Relaxed structures from a DFT study of Li on Zn's site next to Si on Ga's site in InGaZnO4 (P2/m); Ga and Zn ordered in rows

They can include metastable forms, forms that only their symmetry keeps from distorting, and reference structures, such as a clean host or a free molecule. Many lattices were held, and may come from another functional. Learned potentials proposed many of the starting structures, and made any amorphous part.

A supercell with the defect (11 Ga, 12 In, 1 Li, 48 O, 1 Si and 11 Zn atoms), relaxed in r2SCAN:
84
Lattice="1.6403 4.7527 -8.5799 1.5974 -6.6892 -8.6074 -9.9304 5.6838 -0.0275" pbc="T T T"
O -0.372 0.058 -17.056
O -5.018 2.81 -16.859
O -6.622 3.768 -14.916
O -1.778 0.865 -14.84
Ga -4.997 2.793 -14.746
Zn -0.096 -0.008 -14.524
O -5.008 2.792 -12.797
O -6.695 5.665 -12.811
O -3.41 -0.035 -12.677
O 1.574 -2.861 -12.648
O -0.029 -0.022 -12.569
O -1.688 2.822 -12.582
In -6.681 3.755 -11.692
In -5.04 0.91 -11.578
In 1.616 0.937 -11.593
In -3.356 3.772 -11.619
In -0.074 -1.929 -11.545
In -1.702 0.905 -11.525
O -5.043 4.721 -10.655
O -0.114 -3.893 -10.623
O -1.752 -1.021 -10.575
O -3.402 1.876 -10.585
O -6.64 7.561 -10.642
O -5.037 -1.033 -10.506
O 1.641 -0.979 -10.487
O -6.696 1.868 -10.521
O -0.017 1.906 -10.47
O -1.688 4.786 -10.504
Zn -4.991 4.752 -8.664
Zn -6.601 7.567 -8.65
Zn -0.11 -3.795 -8.638
Ga -5.011 -1.081 -8.576
Li -1.673 -1.013 -8.624
Ga -6.683 1.846 -8.575
Zn -3.329 1.839 -8.61
Ga -1.729 4.774 -8.568
O -3.47 -2.273 -8.484
Ga 1.602 -0.978 -8.543
Ga -0.045 1.886 -8.529
O -4.737 6.75 -8.462
O -5.066 0.836 -8.383
O -6.683 3.746 -8.358
O -0.101 3.803 -8.355
O -8.325 6.601 -8.378
O -8.313 0.927 -8.298
O -3.311 3.808 -8.267
O 0.018 -1.895 -8.243
O -1.631 0.942 -8.239
O -4.993 -1.062 -6.491
O -1.718 4.793 -6.475
O -0.043 -3.836 -6.371
O -6.706 1.83 -6.446
O -0.04 1.886 -6.409
O -8.342 4.701 -6.409
O -4.931 4.834 -6.369
O -6.517 7.58 -6.387
O -1.676 -0.976 -6.303
O -3.288 1.928 -6.311
Ga -0.044 -1.918 -6.181
Ga -8.332 0.904 -6.181
Ga -1.659 0.912 -6.2
Zn -4.988 0.894 -6.101
Zn -6.631 3.785 -6.077
Ga -3.317 3.824 -6.144
Zn -8.27 6.637 -6.06
Zn -3.317 -1.983 -5.99
Zn -0.029 3.825 -6.032
Ga -4.936 6.666 -5.954
O -0.017 -1.943 -4.196
O -1.649 0.923 -4.217
O -3.324 3.811 -4.194
O -4.972 0.923 -4.105
O -6.568 3.793 -4.083
O -8.24 6.663 -4.072
In -3.294 1.873 -3.162
In -1.666 -0.971 -3.062
In -6.667 1.854 -3.146
In -0.014 1.898 -3.055
In -8.284 4.721 -3.108
In -4.954 4.76 -3.015
O -0.021 -0.022 -2.049
O -4.965 2.805 -1.939
Si -5.005 2.821 -0.255
Zn -0.014 -0.006 -0.068

A supercell with the defect (11 Ga, 12 In, 1 Li, 48 O, 1 Si and 11 Zn atoms), relaxed in HSE06:
84
Lattice="1.6403 4.7527 -8.5799 1.5974 -6.6892 -8.6074 -9.9304 5.6838 -0.0275" pbc="T T T"
O -0.377 0.051 -17.061
O -5.019 2.811 -16.863
O -6.615 3.775 -14.91
O -1.785 0.861 -14.842
Ga -4.997 2.795 -14.736
Zn -0.095 -0.009 -14.526
O -5.011 2.792 -12.79
O -6.693 5.664 -12.803
O -3.411 -0.038 -12.67
O 1.578 -2.862 -12.637
O -0.028 -0.022 -12.565
O -1.688 2.824 -12.578
In -6.681 3.755 -11.69
In -0.074 -1.929 -11.552
In -5.04 0.91 -11.579
In 1.614 0.937 -11.6
In -3.355 3.771 -11.623
In -1.7 0.906 -11.532
O -5.041 4.716 -10.668
O -6.645 7.559 -10.654
O -0.111 -3.888 -10.634
O -1.747 -1.018 -10.59
O -3.399 1.873 -10.601
O -5.037 -1.031 -10.51
O 1.639 -0.978 -10.497
O -6.692 1.867 -10.528
O -0.018 1.904 -10.479
O -1.688 4.781 -10.508
Zn -4.989 4.745 -8.672
Zn -6.604 7.57 -8.658
Zn -0.104 -3.785 -8.646
Ga -5.022 -1.082 -8.582
Li -1.655 -0.996 -8.643
Ga 1.601 -0.978 -8.555
Ga -6.686 1.844 -8.583
Zn -3.331 1.836 -8.621
Ga -1.735 4.762 -8.575
O -3.488 -2.28 -8.488
Ga -0.047 1.883 -8.539
O -4.741 6.746 -8.477
O -5.074 0.832 -8.389
O -6.692 3.742 -8.368
O -0.108 3.796 -8.362
O -8.332 6.596 -8.385
O -8.308 0.931 -8.301
O -3.309 3.806 -8.271
O 0.025 -1.887 -8.244
O -1.627 0.951 -8.237
O -5.003 -1.061 -6.488
O -1.723 4.785 -6.47
O -0.031 -3.828 -6.362
O -6.709 1.83 -6.441
O -0.042 1.883 -6.403
O -8.342 4.698 -6.4
O -4.924 4.836 -6.356
O -6.51 7.585 -6.374
O -1.665 -0.969 -6.293
O -3.282 1.933 -6.304
Ga -0.039 -1.913 -6.176
Ga -8.326 0.908 -6.172
Ga -1.656 0.916 -6.197
Zn -4.988 0.896 -6.092
Zn -6.631 3.785 -6.066
Ga -3.315 3.823 -6.133
Zn -8.27 6.635 -6.051
Zn -3.319 -1.982 -5.993
Zn -0.027 3.823 -6.026
Ga -4.935 6.666 -5.941
O -0.018 -1.941 -4.187
O -1.653 0.926 -4.208
O -3.328 3.807 -4.185
O -4.971 0.926 -4.091
O -6.569 3.791 -4.065
O -8.24 6.661 -4.058
In -3.293 1.872 -3.155
In -1.665 -0.971 -3.066
In -6.668 1.852 -3.141
In -0.015 1.898 -3.056
In -8.285 4.72 -3.104
In -4.954 4.759 -3.009
O -0.023 -0.022 -2.059
O -4.962 2.807 -1.94
Si -5.01 2.816 -0.257
Zn -0.018 -0.003 -0.074

A supercell with the defect (11 Ga, 12 In, 1 Li, 48 O, 1 Si and 11 Zn atoms), relaxed in PBEsol:
84
Lattice="1.6403 4.7527 -8.5799 1.5974 -6.6892 -8.6074 -9.9304 5.6838 -0.0275" pbc="T T T"
O -0.343 0.044 -17.056
O -5.021 2.813 -16.86
O -1.777 0.864 -14.974
O -6.626 3.769 -14.916
Ga -5 2.796 -14.743
Zn -0.099 -0.007 -14.535
O -5.008 2.792 -12.796
O -6.688 5.668 -12.804
O 1.575 -2.861 -12.652
O -3.384 -0.029 -12.694
O -0.04 -0.016 -12.586
O -1.69 2.805 -12.601
In -6.681 3.756 -11.691
In -0.076 -1.929 -11.556
In -5.035 0.91 -11.593
In 1.615 0.937 -11.605
In -3.355 3.769 -11.627
In -1.7 0.904 -11.511
O -5.04 4.713 -10.651
O -0.106 -3.889 -10.619
O -1.745 -1.022 -10.57
O -3.402 1.874 -10.586
O -6.649 7.565 -10.639
O -5.036 -1.024 -10.514
O 1.634 -0.976 -10.494
O -6.693 1.865 -10.527
O -0.016 1.907 -10.474
O -1.686 4.769 -10.508
Zn -4.989 4.742 -8.664
Zn -6.61 7.572 -8.652
Zn -0.098 -3.79 -8.639
Ga -5.017 -1.073 -8.581
Li -1.681 -1.008 -8.615
Ga -6.681 1.845 -8.579
Zn -3.33 1.84 -8.611
Ga -1.727 4.764 -8.571
O -3.468 -2.242 -8.482
Ga 1.602 -0.98 -8.548
Ga -0.047 1.885 -8.531
O -4.766 6.736 -8.456
O -5.062 0.84 -8.379
O -6.683 3.746 -8.361
O -8.326 6.6 -8.372
O -8.31 0.926 -8.296
O -3.31 3.804 -8.265
O -0.095 3.803 -8.347
O 0.016 -1.892 -8.242
O -1.633 0.944 -8.24
O -4.996 -1.056 -6.486
O -1.719 4.789 -6.467
O -0.042 -3.836 -6.372
O -6.702 1.834 -6.448
O -0.039 1.885 -6.406
O -8.335 4.699 -6.409
O -4.933 4.826 -6.37
O -6.519 7.581 -6.388
O -1.677 -0.976 -6.304
O -3.294 1.924 -6.313
Ga -0.041 -1.916 -6.182
Ga -8.327 0.906 -6.175
Ga -1.662 0.914 -6.194
Zn -4.991 0.896 -6.091
Zn -6.63 3.782 -6.068
Ga -3.317 3.818 -6.135
Zn -8.27 6.634 -6.064
Zn -3.321 -1.986 -6.001
Zn -0.029 3.823 -6.034
Ga -4.932 6.665 -5.973
O -0.016 -1.941 -4.198
O -1.657 0.927 -4.211
O -3.327 3.805 -4.184
O -4.972 0.927 -4.097
O -6.564 3.791 -4.076
O -8.239 6.662 -4.078
In -1.667 -0.972 -3.076
In -6.66 1.858 -3.117
In -3.301 1.875 -3.132
In -0.014 1.898 -3.058
In -8.284 4.721 -3.108
In -4.951 4.756 -3.002
O -0.022 -0.023 -2.05
O -4.968 2.806 -1.904
Si -5.007 2.821 -0.185
Zn -0.016 -0.002 -0.072

A supercell with the defect (11 Ga, 12 In, 1 Li, 48 O, 1 Si and 11 Zn atoms), relaxed in RPBE:
84
Lattice="1.6403 4.7527 -8.5799 1.5974 -6.6892 -8.6074 -9.9304 5.6838 -0.0275" pbc="T T T"
O -0.338 0.048 -17.056
O -5.013 2.816 -16.867
O -1.777 0.863 -15.012
O -6.625 3.767 -14.914
Ga -4.997 2.797 -14.745
Zn -0.1 -0.003 -14.532
O -5.005 2.793 -12.798
O -6.687 5.672 -12.805
O 1.569 -2.857 -12.655
O -3.371 -0.026 -12.695
O -0.05 -0.017 -12.583
O -1.691 2.794 -12.599
In -6.681 3.757 -11.696
In -5.033 0.911 -11.595
In 1.614 0.937 -11.607
In -3.354 3.769 -11.624
In -0.078 -1.929 -11.54
In -1.699 0.9 -11.485
O -0.105 -3.896 -10.617
O -3.407 1.878 -10.578
O -5.044 4.714 -10.646
O -6.65 7.569 -10.638
O -5.036 -1.023 -10.515
O -1.746 -1.024 -10.534
O 1.635 -0.974 -10.494
O -6.695 1.866 -10.531
O -0.011 1.91 -10.471
O -1.683 4.77 -10.51
Zn -4.994 4.749 -8.658
Zn -6.607 7.569 -8.652
Zn -0.109 -3.789 -8.636
Ga -5.002 -1.073 -8.582
Li -1.706 -1.025 -8.597
Ga -6.682 1.845 -8.584
Zn -3.327 1.834 -8.602
Ga -1.726 4.768 -8.573
O -3.429 -2.228 -8.487
Ga 1.59 -0.983 -8.549
Ga -0.053 1.878 -8.529
O -4.758 6.749 -8.461
O -5.061 0.84 -8.385
O -6.689 3.746 -8.366
O -0.096 3.799 -8.351
O -8.325 6.6 -8.374
O -0.013 -1.878 -8.259
O -8.315 0.928 -8.304
O -1.633 0.908 -8.259
O -3.309 3.802 -8.273
O -4.99 -1.058 -6.481
O -1.72 4.794 -6.465
O -0.044 -3.835 -6.369
O -6.701 1.832 -6.442
O -0.047 1.883 -6.404
O -8.341 4.694 -6.404
O -4.935 4.827 -6.375
O -6.519 7.58 -6.387
O -1.686 -0.981 -6.312
O -3.292 1.925 -6.309
Ga -0.048 -1.916 -6.184
Ga -8.327 0.907 -6.175
Ga -1.664 0.906 -6.195
Zn -4.99 0.895 -6.091
Zn -6.629 3.781 -6.068
Ga -3.316 3.821 -6.133
Zn -8.269 6.636 -6.072
Zn -3.32 -1.993 -5.997
Zn -0.032 3.825 -6.035
Ga -4.929 6.666 -5.975
O -0.019 -1.942 -4.202
O -1.656 0.923 -4.216
O -3.325 3.814 -4.183
O -4.971 0.927 -4.098
O -6.555 3.793 -4.077
O -8.235 6.665 -4.087
In -1.667 -0.973 -3.076
In -6.655 1.862 -3.109
In -3.301 1.877 -3.134
In -0.013 1.898 -3.062
In -8.282 4.722 -3.116
In -4.946 4.757 -2.99
O -0.019 -0.024 -2.051
O -4.963 2.807 -1.892
Si -4.997 2.83 -0.171
Zn -0.014 -0.004 -0.073
